Relaxed structures from a DFT study of an adlayer of BH on Ni(111)

They can include metastable forms and reference structures, such as a clean host or a free molecule. Learned potentials proposed many of the starting structures, and made any amorphous part.

A slab (B14H14Ni64, net moment 28.1 μB), relaxed in rev-vdW-DF2 with the first 32 atoms held:
92
Lattice="9.8909 0 0 -4.9455 8.5658 0 0 0 22.5" pbc="T T F"
Ni 0 0 6
Ni 2.473 0 6
Ni 4.946 0 6
Ni 7.418 0 6
Ni -1.236 2.141 6
Ni 1.236 2.141 6
Ni 3.709 2.141 6
Ni 6.182 2.141 6
Ni -2.473 4.283 6
Ni 0 4.283 6
Ni 2.473 4.283 6
Ni 4.946 4.283 6
Ni -3.709 6.424 6
Ni -1.236 6.424 6
Ni 1.236 6.424 6
Ni 3.709 6.424 6
Ni 0 1.428 8.019
Ni 2.473 1.428 8.019
Ni 4.946 1.428 8.019
Ni 7.418 1.428 8.019
Ni -1.236 3.569 8.019
Ni 1.236 3.569 8.019
Ni 3.709 3.569 8.019
Ni 6.182 3.569 8.019
Ni -2.473 5.71 8.019
Ni 0 5.71 8.019
Ni 2.473 5.71 8.019
Ni 4.946 5.71 8.019
Ni -3.709 7.852 8.019
Ni -1.236 7.852 8.019
Ni 1.236 7.852 8.019
Ni 3.709 7.852 8.019
Ni 1.241 0.711 10.041
Ni 3.715 0.711 10.041
Ni 6.184 0.715 10.034
Ni 8.662 0.715 10.032
Ni 0.003 2.848 10.032
Ni 2.478 2.844 10.02
Ni 4.951 2.849 10.034
Ni 7.422 2.853 10.042
Ni -1.237 4.994 10.034
Ni 1.232 4.989 10.014
Ni 3.722 4.989 10.014
Ni 6.19 4.994 10.034
Ni -2.468 7.134 10.041
Ni -0.002 7.139 10.021
Ni 2.477 7.146 10.014
Ni 4.957 7.139 10.02
Ni 1.255 2.152 12.134
Ni 3.706 2.153 12.132
Ni 0.016 4.28 12.104
Ni 2.479 4.308 12.056
Ni 4.941 4.285 12.108
Ni -1.204 6.418 12.135
Ni 1.275 6.401 12.056
Ni 3.69 6.406 12.056
Ni 6.17 6.421 12.132
Ni 0.021 8.54 12.135
Ni 4.945 8.543 12.134
Ni -2.46 8.558 12.119
Ni 2.483 8.553 12.104
Ni -1.221 2.132 12.151
Ni 6.179 2.133 12.155
Ni -2.467 4.289 12.155
B 6.218 0.645 13.523
B 8.645 0.648 13.521
B 1.264 0.697 13.514
B 3.717 0.702 13.514
B 7.429 2.849 13.541
B 0.051 2.897 13.521
B 4.91 2.898 13.523
B 2.491 2.989 13.492
B -1.158 4.999 13.523
B 6.127 5.005 13.523
B 2.482 5.705 13.451
B -2.46 7.137 13.514
B 0.139 7.057 13.493
B 4.838 7.054 13.492
H 2.489 5.701 14.65
H 6.244 0.63 14.717
H 8.627 0.634 14.715
H 1.242 0.71 14.708
H 3.739 0.712 14.708
H 7.431 2.848 14.735
H 0.055 2.918 14.715
H 4.912 2.926 14.717
H 2.486 3.078 14.684
H -1.133 4.985 14.717
H 6.105 4.989 14.717
H 0.213 7.014 14.685
H 4.759 7.015 14.684
H -2.457 7.113 14.708

A slab (B14H14Ni64, net moment 27.6 μB), relaxed in rev-vdW-DF2 with the first 32 atoms held:
92
Lattice="9.8909 0 0 -4.9455 8.5658 0 0 0 22.5" pbc="T T F"
Ni 0 0 6
Ni 2.473 0 6
Ni 4.946 0 6
Ni 7.418 0 6
Ni -1.236 2.141 6
Ni 1.236 2.141 6
Ni 3.709 2.141 6
Ni 6.182 2.141 6
Ni -2.473 4.283 6
Ni 0 4.283 6
Ni 2.473 4.283 6
Ni 4.946 4.283 6
Ni -3.709 6.424 6
Ni -1.236 6.424 6
Ni 1.236 6.424 6
Ni 3.709 6.424 6
Ni 0 1.428 8.019
Ni 2.473 1.428 8.019
Ni 4.946 1.428 8.019
Ni 7.418 1.428 8.019
Ni -1.236 3.569 8.019
Ni 1.236 3.569 8.019
Ni 3.709 3.569 8.019
Ni 6.182 3.569 8.019
Ni -2.473 5.71 8.019
Ni 0 5.71 8.019
Ni 2.473 5.71 8.019
Ni 4.946 5.71 8.019
Ni -3.709 7.852 8.019
Ni -1.236 7.852 8.019
Ni 1.236 7.852 8.019
Ni 3.709 7.852 8.019
Ni 1.244 0.715 10.033
Ni 8.654 0.714 10.032
Ni 4.949 2.848 10.05
Ni 0.003 2.854 10.046
Ni -1.234 4.995 10.046
Ni 1.239 4.995 10.046
Ni 3.712 4.989 10.033
Ni 6.184 4.989 10.031
Ni -2.465 7.14 10.031
Ni 2.472 7.139 10.031
Ni 4.949 7.136 9.987
Ni 3.717 0.715 10.05
Ni 6.181 0.714 10.052
Ni 2.474 2.854 10.052
Ni 7.422 2.854 10.051
Ni 0.003 7.136 10.051
Ni -1.214 2.114 12.146
Ni 0.011 4.277 12.133
Ni 4.957 4.276 12.118
Ni 1.271 6.419 12.145
Ni 3.745 6.429 12.056
Ni 6.173 6.43 12.056
Ni 4.959 8.533 12.056
Ni -2.461 8.559 12.118
Ni 2.488 8.557 12.117
Ni 1.24 2.115 12.153
Ni 3.713 2.139 12.176
Ni 6.203 2.138 12.18
Ni -2.474 4.294 12.151
Ni 2.497 4.294 12.155
Ni -1.246 6.42 12.15
Ni 0.014 8.549 12.18
B 4.963 7.128 13.45
B 0.003 1.262 13.505
B 2.443 1.362 13.541
B 7.481 1.363 13.54
B -1.217 3.563 13.528
B 1.232 3.571 13.531
B 3.753 3.628 13.541
B 6.165 3.633 13.543
B 0.015 5.697 13.527
B -2.599 5.784 13.506
B 2.615 5.794 13.505
B -1.3 7.833 13.543
B 1.324 7.828 13.54
B 4.954 1.423 13.565
H 4.962 7.129 14.649
H 0.011 1.173 14.698
H 2.442 1.336 14.736
H 7.477 1.331 14.735
H -1.24 3.55 14.723
H 1.262 3.554 14.726
H 3.775 3.643 14.736
H 6.142 3.646 14.738
H 0.015 5.724 14.723
H -2.668 5.824 14.699
H 2.696 5.832 14.698
H -1.322 7.846 14.738
H 1.35 7.847 14.735
H 4.956 1.421 14.76

A slab (B14H14Ni64, net moment 27.9 μB), relaxed in rev-vdW-DF2 with the first 32 atoms held:
92
Lattice="9.8909 0 0 -4.9455 8.5658 0 0 0 22.5" pbc="T T F"
Ni 0 0 6
Ni 2.473 0 6
Ni 4.946 0 6
Ni 7.418 0 6
Ni -1.236 2.141 6
Ni 1.236 2.141 6
Ni 3.709 2.141 6
Ni 6.182 2.141 6
Ni -2.473 4.283 6
Ni 0 4.283 6
Ni 2.473 4.283 6
Ni 4.946 4.283 6
Ni -3.709 6.424 6
Ni -1.236 6.424 6
Ni 1.236 6.424 6
Ni 3.709 6.424 6
Ni 0 1.428 8.019
Ni 2.473 1.428 8.019
Ni 4.946 1.428 8.019
Ni 7.418 1.428 8.019
Ni -1.236 3.569 8.019
Ni 1.236 3.569 8.019
Ni 3.709 3.569 8.019
Ni 6.182 3.569 8.019
Ni -2.473 5.71 8.019
Ni 0 5.71 8.019
Ni 2.473 5.71 8.019
Ni 4.946 5.71 8.019
Ni -3.709 7.852 8.019
Ni -1.236 7.852 8.019
Ni 1.236 7.852 8.019
Ni 3.709 7.852 8.019
Ni 1.24 0.709 10.049
Ni 3.708 0.712 10.034
Ni 6.187 0.712 10.027
Ni 8.666 0.713 10.035
Ni 0.006 2.852 10.043
Ni 2.477 2.852 10.043
Ni 4.946 2.851 10.023
Ni 7.428 2.853 10.022
Ni -1.229 4.996 10.034
Ni 1.242 4.991 10.044
Ni 3.711 4.996 10.035
Ni 6.186 4.996 10.028
Ni -2.465 7.14 10.034
Ni 0.005 7.129 10.029
Ni 2.479 7.131 10.03
Ni 4.947 7.14 10.035
Ni 4.973 0.003 12.074
Ni 7.408 0.007 12.073
Ni 1.246 2.129 12.124
Ni 3.741 2.136 12.143
Ni 6.193 2.127 12.079
Ni 8.643 2.143 12.143
Ni -0.009 4.284 12.148
Ni 2.5 4.28 12.148
Ni 4.974 4.276 12.1
Ni 7.407 4.282 12.097
Ni -1.223 6.427 12.142
Ni 1.247 6.419 12.122
Ni 3.715 6.425 12.144
Ni 6.192 6.401 12.082
Ni -2.453 8.553 12.18
Ni 4.939 8.553 12.183
B 3.863 0.706 13.522
B 8.524 0.714 13.522
B 0.04 2.836 13.528
B 2.462 2.833 13.528
B 5.059 2.862 13.499
B 7.335 2.865 13.497
B -1.317 4.988 13.517
B 1.252 4.985 13.528
B 3.817 4.988 13.52
B -2.525 7.015 13.525
B 5.022 7.017 13.526
B 0.08 7.226 13.503
B 2.429 7.228 13.501
B 1.246 0.749 13.554
H 1.251 0.705 14.748
H 3.869 0.699 14.717
H 8.514 0.709 14.717
H -0.013 2.834 14.722
H 2.518 2.83 14.721
H 5.043 2.872 14.695
H 7.349 2.888 14.693
H -1.33 4.963 14.712
H 1.252 5.022 14.723
H 3.83 4.959 14.715
H -2.515 7.039 14.72
H 5.021 7.039 14.721
H 0.038 7.21 14.698
H 2.465 7.217 14.696

A slab (B14H14Ni64, net moment 28 μB), relaxed in rev-vdW-DF2 with the first 32 atoms held:
92
Lattice="9.8909 0 0 -4.9455 8.5658 0 0 0 22.5" pbc="T T F"
Ni 0 0 6
Ni 2.473 0 6
Ni 4.946 0 6
Ni 7.418 0 6
Ni -1.236 2.141 6
Ni 1.236 2.141 6
Ni 3.709 2.141 6
Ni 6.182 2.141 6
Ni -2.473 4.283 6
Ni 0 4.283 6
Ni 2.473 4.283 6
Ni 4.946 4.283 6
Ni -3.709 6.424 6
Ni -1.236 6.424 6
Ni 1.236 6.424 6
Ni 3.709 6.424 6
Ni 0 1.428 8.019
Ni 2.473 1.428 8.019
Ni 4.946 1.428 8.019
Ni 7.418 1.428 8.019
Ni -1.236 3.569 8.019
Ni 1.236 3.569 8.019
Ni 3.709 3.569 8.019
Ni 6.182 3.569 8.019
Ni -2.473 5.71 8.019
Ni 0 5.71 8.019
Ni 2.473 5.71 8.019
Ni 4.946 5.71 8.019
Ni -3.709 7.852 8.019
Ni -1.236 7.852 8.019
Ni 1.236 7.852 8.019
Ni 3.709 7.852 8.019
Ni 1.241 0.71 10.046
Ni 3.707 0.715 10.027
Ni 6.186 0.721 10.019
Ni 8.666 0.715 10.026
Ni 0.005 2.852 10.046
Ni 2.478 2.853 10.046
Ni 4.947 2.857 10.038
Ni 7.426 2.857 10.037
Ni -1.234 4.989 10.037
Ni 1.241 4.986 10.026
Ni 3.715 4.991 10.039
Ni 6.185 4.995 10.048
Ni -2.473 7.136 10.038
Ni -0.004 7.131 10.019
Ni 2.485 7.131 10.018
Ni 4.953 7.136 10.039
Ni 1.248 2.135 12.129
Ni 3.732 2.118 12.144
Ni 6.192 2.13 12.11
Ni 8.652 2.12 12.143
Ni 0.017 4.295 12.143
Ni 2.469 4.295 12.141
Ni -1.221 6.422 12.11
Ni 3.703 6.428 12.112
Ni 1.243 6.451 12.065
Ni 0.038 8.544 12.067
Ni 2.453 8.547 12.065
Ni -2.441 8.558 12.144
Ni 4.933 8.562 12.141
Ni -2.458 4.274 12.161
Ni 4.942 4.277 12.163
Ni -3.705 6.43 12.163
B 3.846 0.635 13.503
B 8.547 0.631 13.502
B 1.25 0.713 13.524
B 0.026 2.84 13.524
B 2.48 2.844 13.524
B 4.988 2.789 13.532
B 7.401 2.789 13.531
B -1.188 5.045 13.531
B 3.675 5.044 13.53
B 1.254 5.131 13.502
B -2.395 7.134 13.532
B 4.887 7.144 13.53
B 1.246 7.846 13.462
B 6.193 4.99 13.552
H 3.92 0.592 14.696
H 8.47 0.594 14.695
H 1.251 0.686 14.719
H 5.007 2.777 14.727
H 7.386 2.773 14.726
H 0 2.855 14.719
H 2.504 2.857 14.719
H 6.194 4.989 14.746
H -1.181 5.066 14.726
H 3.677 5.074 14.725
H 1.248 5.217 14.695
H -2.374 7.123 14.727
H 4.862 7.127 14.725
H 1.249 7.845 14.661

A slab (B16H16Ni64, net moment 28.6 μB), relaxed in rev-vdW-DF2 with the first 32 atoms held:
96
Lattice="9.8909 0 0 -4.9455 8.5658 0 0 0 22.5" pbc="T T F"
Ni 0 0 6
Ni 2.473 0 6
Ni 4.946 0 6
Ni 7.418 0 6
Ni -1.236 2.141 6
Ni 1.236 2.141 6
Ni 3.709 2.141 6
Ni 6.182 2.141 6
Ni -2.473 4.283 6
Ni 0 4.283 6
Ni 2.473 4.283 6
Ni 4.946 4.283 6
Ni -3.709 6.424 6
Ni -1.236 6.424 6
Ni 1.236 6.424 6
Ni 3.709 6.424 6
Ni 0 1.428 8.019
Ni 2.473 1.428 8.019
Ni 4.946 1.428 8.019
Ni 7.418 1.428 8.019
Ni -1.236 3.569 8.019
Ni 1.236 3.569 8.019
Ni 3.709 3.569 8.019
Ni 6.182 3.569 8.019
Ni -2.473 5.71 8.019
Ni 0 5.71 8.019
Ni 2.473 5.71 8.019
Ni 4.946 5.71 8.019
Ni -3.709 7.852 8.019
Ni -1.236 7.852 8.019
Ni 1.236 7.852 8.019
Ni 3.709 7.852 8.019
Ni 1.241 0.711 10.035
Ni 3.714 0.711 10.035
Ni 6.187 0.711 10.035
Ni 8.659 0.711 10.035
Ni 0.005 2.852 10.035
Ni 2.478 2.852 10.035
Ni 4.95 2.852 10.035
Ni 7.423 2.852 10.035
Ni -1.232 4.994 10.034
Ni 1.241 4.994 10.034
Ni 3.714 4.994 10.035
Ni 6.187 4.994 10.035
Ni -2.468 7.135 10.034
Ni 0.005 7.135 10.034
Ni 2.478 7.135 10.035
Ni 4.95 7.135 10.035
Ni -1.229 2.137 12.126
Ni 1.243 2.137 12.126
Ni 3.716 2.137 12.126
Ni 6.189 2.137 12.126
Ni -2.465 4.278 12.126
Ni 0.007 4.278 12.126
Ni 2.48 4.279 12.126
Ni 4.953 4.279 12.126
Ni -3.702 6.42 12.126
Ni -1.229 6.42 12.126
Ni 1.244 6.42 12.126
Ni 3.717 6.42 12.126
Ni -4.938 8.561 12.126
Ni -2.465 8.561 12.126
Ni 0.007 8.561 12.126
Ni 2.48 8.561 12.126
B 1.247 0.707 13.528
B 3.72 0.707 13.528
B 6.192 0.707 13.528
B 8.665 0.708 13.528
B 0.011 2.849 13.528
B 2.48 2.85 13.527
B 4.956 2.849 13.528
B 7.429 2.849 13.528
B -1.226 4.99 13.528
B 1.247 4.99 13.528
B 3.72 4.991 13.528
B 6.192 4.991 13.528
B -2.462 7.132 13.528
B 0.01 7.132 13.528
B 2.483 7.132 13.528
B 4.956 7.132 13.528
H 1.247 0.707 14.721
H 3.72 0.708 14.721
H 6.192 0.708 14.721
H 8.665 0.708 14.721
H 0.01 2.849 14.721
H 2.482 2.849 14.721
H 4.955 2.849 14.721
H 7.428 2.849 14.721
H -1.226 4.99 14.721
H 1.247 4.99 14.721
H 3.72 4.99 14.721
H 6.193 4.99 14.721
H -2.462 7.132 14.721
H 0.01 7.132 14.721
H 2.483 7.132 14.721
H 4.956 7.132 14.721

A slab (B16H16Ni64, net moment 29.1 μB), relaxed in rev-vdW-DF2 with the first 32 atoms held:
96
Lattice="9.8909 0 0 -4.9455 8.5658 0 0 0 22.5" pbc="T T F"
Ni 0 0 6
Ni 2.473 0 6
Ni 4.946 0 6
Ni 7.418 0 6
Ni -1.236 2.141 6
Ni 1.236 2.141 6
Ni 3.709 2.141 6
Ni 6.182 2.141 6
Ni -2.473 4.283 6
Ni 0 4.283 6
Ni 2.473 4.283 6
Ni 4.946 4.283 6
Ni -3.709 6.424 6
Ni -1.236 6.424 6
Ni 1.236 6.424 6
Ni 3.709 6.424 6
Ni 0 1.428 8.019
Ni 2.473 1.428 8.019
Ni 4.946 1.428 8.019
Ni 7.418 1.428 8.019
Ni -1.236 3.569 8.019
Ni 1.236 3.569 8.019
Ni 3.709 3.569 8.019
Ni 6.182 3.569 8.019
Ni -2.473 5.71 8.019
Ni 0 5.71 8.019
Ni 2.473 5.71 8.019
Ni 4.946 5.71 8.019
Ni -3.709 7.852 8.019
Ni -1.236 7.852 8.019
Ni 1.236 7.852 8.019
Ni 3.709 7.852 8.019
Ni 1.229 0.708 10.025
Ni 3.714 0.711 10.036
Ni 6.173 0.697 10.046
Ni 8.671 0.703 10.041
Ni 4.951 2.85 10.02
Ni -0.003 2.857 9.993
Ni 2.474 2.865 10.026
Ni 1.254 4.989 10.041
Ni -2.466 7.136 10.019
Ni 2.487 7.13 10.006
Ni 0.01 7.154 10.047
Ni 7.419 2.865 10.051
Ni -1.245 4.991 10.051
Ni 3.717 4.982 10.068
Ni 6.194 4.989 10.083
Ni 4.962 7.138 10.068
Ni 2.445 0.048 12.043
Ni 3.655 2.14 12.046
Ni 1.222 2.15 12.011
Ni 6.241 2.086 12.063
Ni 8.648 2.12 12.057
Ni 0.016 4.3 12.056
Ni 4.972 4.266 12.136
Ni -3.682 6.409 12.135
Ni -1.16 6.4 12.064
Ni 1.274 6.423 12.067
Ni 3.733 6.411 12.112
Ni 2.493 8.534 12.065
Ni 4.938 0.004 12.256
Ni -2.45 4.27 12.282
Ni 2.484 4.284 12.276
Ni 4.95 8.555 12.277
B 2.356 1.493 13.45
B 7.479 1.388 13.463
B 4.924 1.703 13.538
B 0.065 5.677 13.463
B 4.992 5.684 13.508
B 2.465 5.889 13.519
B -1.49 7.735 13.538
B 3.55 7.77 13.518
B 0.016 1.81 13.628
B -0.869 3.36 13.633
B 0.917 3.366 13.628
B 5.851 3.239 13.671
B 4.063 3.268 13.673
B -2.355 6.164 13.671
B -3.276 7.697 13.672
B 4.929 0.008 14.263
H 2.419 1.457 14.643
H -0.001 1.192 14.652
H 7.446 1.333 14.655
H 3.572 3.605 14.711
H 6.372 3.557 14.7
H -1.405 3.671 14.652
H 1.442 3.689 14.653
H -2.371 5.553 14.699
H 0.097 5.732 14.655
H 4.949 5.709 14.7
H 2.423 5.807 14.711
H 3.598 7.847 14.711
H -3.814 7.954 14.71
H 4.793 1.218 14.784
H -1.136 8.094 14.784
H 0.851 8.071 14.911

A slab (B16H16Ni64, net moment 27.6 μB), relaxed in rev-vdW-DF2 with the first 32 atoms held:
96
Lattice="9.8909 0 0 -4.9455 8.5658 0 0 0 22.5" pbc="T T F"
Ni 0 0 6
Ni 2.473 0 6
Ni 4.946 0 6
Ni 7.418 0 6
Ni -1.236 2.141 6
Ni 1.236 2.141 6
Ni 3.709 2.141 6
Ni 6.182 2.141 6
Ni -2.473 4.283 6
Ni 0 4.283 6
Ni 2.473 4.283 6
Ni 4.946 4.283 6
Ni -3.709 6.424 6
Ni -1.236 6.424 6
Ni 1.236 6.424 6
Ni 3.709 6.424 6
Ni 0 1.428 8.019
Ni 2.473 1.428 8.019
Ni 4.946 1.428 8.019
Ni 7.418 1.428 8.019
Ni -1.236 3.569 8.019
Ni 1.236 3.569 8.019
Ni 3.709 3.569 8.019
Ni 6.182 3.569 8.019
Ni -2.473 5.71 8.019
Ni 0 5.71 8.019
Ni 2.473 5.71 8.019
Ni 4.946 5.71 8.019
Ni -3.709 7.852 8.019
Ni -1.236 7.852 8.019
Ni 1.236 7.852 8.019
Ni 3.709 7.852 8.019
Ni 1.238 0.713 10.04
Ni 3.711 0.713 10.04
Ni 6.184 0.713 10.04
Ni 8.656 0.713 10.04
Ni 0.002 2.854 10.04
Ni 2.475 2.854 10.04
Ni 4.947 2.854 10.04
Ni 7.42 2.854 10.04
Ni -1.235 4.996 10.04
Ni 1.238 4.996 10.04
Ni 3.711 4.996 10.04
Ni 6.184 4.996 10.04
Ni -2.471 7.137 10.04
Ni 0.002 7.137 10.04
Ni 2.475 7.137 10.04
Ni 4.947 7.137 10.04
Ni -1.227 2.136 12.133
Ni 1.246 2.136 12.133
Ni 3.719 2.136 12.133
Ni 6.192 2.136 12.133
Ni -2.463 4.277 12.133
Ni 0.009 4.278 12.133
Ni 2.483 4.277 12.133
Ni 4.955 4.277 12.133
Ni -3.699 6.419 12.133
Ni -1.227 6.419 12.133
Ni 1.246 6.419 12.133
Ni 3.719 6.419 12.133
Ni -4.936 8.56 12.133
Ni -2.463 8.56 12.133
Ni 0.01 8.56 12.133
Ni 2.483 8.56 12.133
B 0.007 1.423 13.534
B 2.48 1.424 13.533
B 4.953 1.423 13.534
B 7.425 1.423 13.534
B -1.229 3.565 13.534
B 1.241 3.567 13.533
B 3.717 3.565 13.534
B 6.188 3.565 13.534
B -2.466 5.707 13.534
B 0.007 5.706 13.534
B 2.48 5.706 13.534
B 4.953 5.707 13.534
B -3.702 7.847 13.534
B -1.229 7.848 13.534
B 1.243 7.848 13.534
B 3.716 7.848 13.534
H 0.008 1.423 14.727
H 2.48 1.424 14.727
H 4.953 1.423 14.727
H 7.426 1.423 14.727
H -1.229 3.564 14.727
H 1.243 3.566 14.727
H 3.716 3.565 14.727
H 6.189 3.565 14.727
H -2.465 5.706 14.727
H 0.007 5.707 14.727
H 2.48 5.706 14.727
H 4.953 5.706 14.727
H -3.702 7.848 14.727
H -1.229 7.848 14.727
H 1.244 7.848 14.727
H 3.716 7.848 14.727

A slab (B16H16Ni64, net moment 28.4 μB), relaxed in rev-vdW-DF2 with the first 32 atoms held:
96
Lattice="9.8909 0 0 -4.9455 8.5658 0 0 0 22.5" pbc="T T F"
Ni 0 0 6
Ni 2.473 0 6
Ni 4.946 0 6
Ni 7.418 0 6
Ni -1.236 2.141 6
Ni 1.236 2.141 6
Ni 3.709 2.141 6
Ni 6.182 2.141 6
Ni -2.473 4.283 6
Ni 0 4.283 6
Ni 2.473 4.283 6
Ni 4.946 4.283 6
Ni -3.709 6.424 6
Ni -1.236 6.424 6
Ni 1.236 6.424 6
Ni 3.709 6.424 6
Ni 0 1.428 8.019
Ni 2.473 1.428 8.019
Ni 4.946 1.428 8.019
Ni 7.418 1.428 8.019
Ni -1.236 3.569 8.019
Ni 1.236 3.569 8.019
Ni 3.709 3.569 8.019
Ni 6.182 3.569 8.019
Ni -2.473 5.71 8.019
Ni 0 5.71 8.019
Ni 2.473 5.71 8.019
Ni 4.946 5.71 8.019
Ni -3.709 7.852 8.019
Ni -1.236 7.852 8.019
Ni 1.236 7.852 8.019
Ni 3.709 7.852 8.019
Ni 6.17 0.708 10.043
Ni 8.668 0.722 10.021
Ni 2.48 2.849 10.038
Ni 4.943 2.842 10.019
Ni 0.017 2.856 10.013
Ni 7.427 2.87 10.029
Ni -1.236 4.996 10.046
Ni 1.254 4.99 10.036
Ni 3.713 4.986 10.045
Ni -2.474 7.136 10.045
Ni 2.482 7.141 10.013
Ni 4.948 7.135 10.032
Ni 0.008 7.153 10.04
Ni 1.25 0.698 10.066
Ni 3.699 0.69 10.077
Ni 6.179 4.994 10.053
Ni 6.278 2.142 12.043
Ni 7.453 0.018 12.058
Ni 9.846 0.007 12.125
Ni 1.244 2.124 12.099
Ni 3.66 2.074 12.074
Ni -1.2 2.196 12.092
Ni 4.936 4.25 12.092
Ni 0.043 4.302 12.107
Ni -1.18 6.387 12.06
Ni 1.275 6.435 12.069
Ni 3.689 6.407 12.107
Ni 6.144 6.364 12.111
Ni 5.042 0.049 12.234
Ni -2.47 4.289 12.202
Ni 2.491 4.266 12.217
Ni -2.524 8.495 12.333
B 0.013 1.455 13.507
B 2.451 1.538 13.54
B 7.485 1.453 13.458
B 5.006 1.756 13.538
B 1.161 3.483 13.532
B -1.139 3.617 13.514
B 4.922 5.603 13.497
B 0.052 5.754 13.476
B 2.442 5.817 13.516
B -1.083 7.76 13.517
B 3.627 7.824 13.499
B 5.875 3.33 13.644
B -2.457 6.69 13.611
B -3.994 7.749 13.593
B 4.068 3.258 13.678
B 5.168 0.068 14.281
H -0.022 1.435 14.7
H 2.457 1.446 14.734
H 7.483 1.431 14.65
H 1.216 3.57 14.722
H 3.586 3.591 14.724
H -1.258 3.667 14.701
H 6.4 3.671 14.667
H 4.902 5.639 14.69
H 0.067 5.762 14.671
H 2.408 5.758 14.71
H -2.477 6.197 14.712
H 3.478 7.853 14.684
H 4.943 1.264 14.789
H -4.097 7.864 14.781
H -0.901 8.083 14.792
H 1.102 8.183 14.947

A slab (B18H18Ni64, net moment 28.7 μB), relaxed in rev-vdW-DF2 with the first 32 atoms held:
100
Lattice="9.8909 0 0 -4.9455 8.5658 0 0 0 22.5" pbc="T T F"
Ni 0 0 6
Ni 2.473 0 6
Ni 4.946 0 6
Ni 7.418 0 6
Ni -1.236 2.141 6
Ni 1.236 2.141 6
Ni 3.709 2.141 6
Ni 6.182 2.141 6
Ni -2.473 4.283 6
Ni 0 4.283 6
Ni 2.473 4.283 6
Ni 4.946 4.283 6
Ni -3.709 6.424 6
Ni -1.236 6.424 6
Ni 1.236 6.424 6
Ni 3.709 6.424 6
Ni 0 1.428 8.019
Ni 2.473 1.428 8.019
Ni 4.946 1.428 8.019
Ni 7.418 1.428 8.019
Ni -1.236 3.569 8.019
Ni 1.236 3.569 8.019
Ni 3.709 3.569 8.019
Ni 6.182 3.569 8.019
Ni -2.473 5.71 8.019
Ni 0 5.71 8.019
Ni 2.473 5.71 8.019
Ni 4.946 5.71 8.019
Ni -3.709 7.852 8.019
Ni -1.236 7.852 8.019
Ni 1.236 7.852 8.019
Ni 3.709 7.852 8.019
Ni 1.249 0.703 10.021
Ni 8.661 0.729 10.031
Ni 2.49 2.848 10.021
Ni 4.952 2.85 10.015
Ni 0.015 2.866 10.042
Ni 3.705 4.99 10.018
Ni -2.478 7.135 10.006
Ni -0.009 7.144 10.019
Ni 4.939 7.126 9.992
Ni 2.469 7.157 9.999
Ni 3.718 0.697 10.079
Ni 6.168 0.704 10.066
Ni 7.432 2.864 10.056
Ni -1.222 4.966 10.126
Ni 1.23 4.987 10.091
Ni 6.207 4.975 10.051
Ni 1.256 2.115 12.047
Ni -1.272 6.433 12.02
Ni 6.096 6.409 12.028
Ni 1.267 6.503 12.034
Ni 4.944 8.51 12.05
Ni 2.451 0.012 12.14
Ni 7.447 0.102 12.144
Ni 3.734 2.104 12.095
Ni 6.213 2.119 12.055
Ni -1.135 2.195 12.114
Ni 2.525 4.26 12.134
Ni 4.92 4.329 12.061
Ni 3.641 6.453 12.055
Ni 7.398 4.3 12.364
Ni -0.01 8.55 12.371
Ni 0.049 4.457 12.615
B 0.058 1.28 13.415
B 4.827 5.774 13.441
B 2.486 1.504 13.495
B 7.489 1.788 13.546
B 1.413 3.395 13.465
B 2.361 5.697 13.457
B -2.57 6.013 13.53
B -0.029 6.571 13.53
B 3.694 7.832 13.482
B 5.832 3.42 13.56
B 1.461 7.803 13.57
B 5.017 1.839 13.677
B -1.225 3.388 13.748
B 4.055 3.379 13.666
B -3.414 7.568 13.657
B -1.629 7.563 13.718
B 7.258 4.318 14.49
H 0.099 1.2 14.604
B 0.226 3.926 14.64
H 4.824 5.735 14.636
H 5.01 1.232 14.712
H 2.504 1.406 14.686
H 7.398 1.516 14.712
H 3.583 3.654 14.738
H 2.383 5.666 14.652
H 0.057 6.35 14.699
H 3.797 7.847 14.67
H -3.908 7.867 14.701
H 1.544 7.99 14.748
H 1.329 3.184 14.772
H 6.071 3.846 14.799
H -2.725 5.617 14.778
H -1.348 8.005 14.8
H -0.626 2.977 14.904
H -2.252 4.124 15.623
H 0.271 4.62 15.609
